Relaxed point defects in ThRh2B2C (I4/mmm)

Each is one defect in a periodic cell, named by the atoms that it adds and removes. Nearby atoms may have rearranged, and its site needn't be the most stable one. Unless it was free, the lattice is the bulk crystal's, which may come from another functional.

One interstitial H atom (B4C2HRh4Th2), relaxed in r2SCAN with the lattice free:
13
Lattice="3.8416 3.8416 0 3.8476 -3.8476 0.0068 1.9192 -1.9192 -5.2544" pbc="T T T"
C 7.717 -0.041 -5.214
B 7.733 -0.056 -3.694
B 3.85 -0.015 -3.74
H 5.991 1.685 -3.008
Rh 3.872 -1.941 -2.645
Rh 1.947 -0.023 -2.62
Rh 5.776 -0.038 -2.645
Rh 3.858 1.887 -2.62
B 5.799 -1.965 -1.521
B 5.736 1.94 -1.458
Th 7.709 -0.032 -0.118
Th 3.873 -0.038 0.002
C 1.938 1.897 -0.002
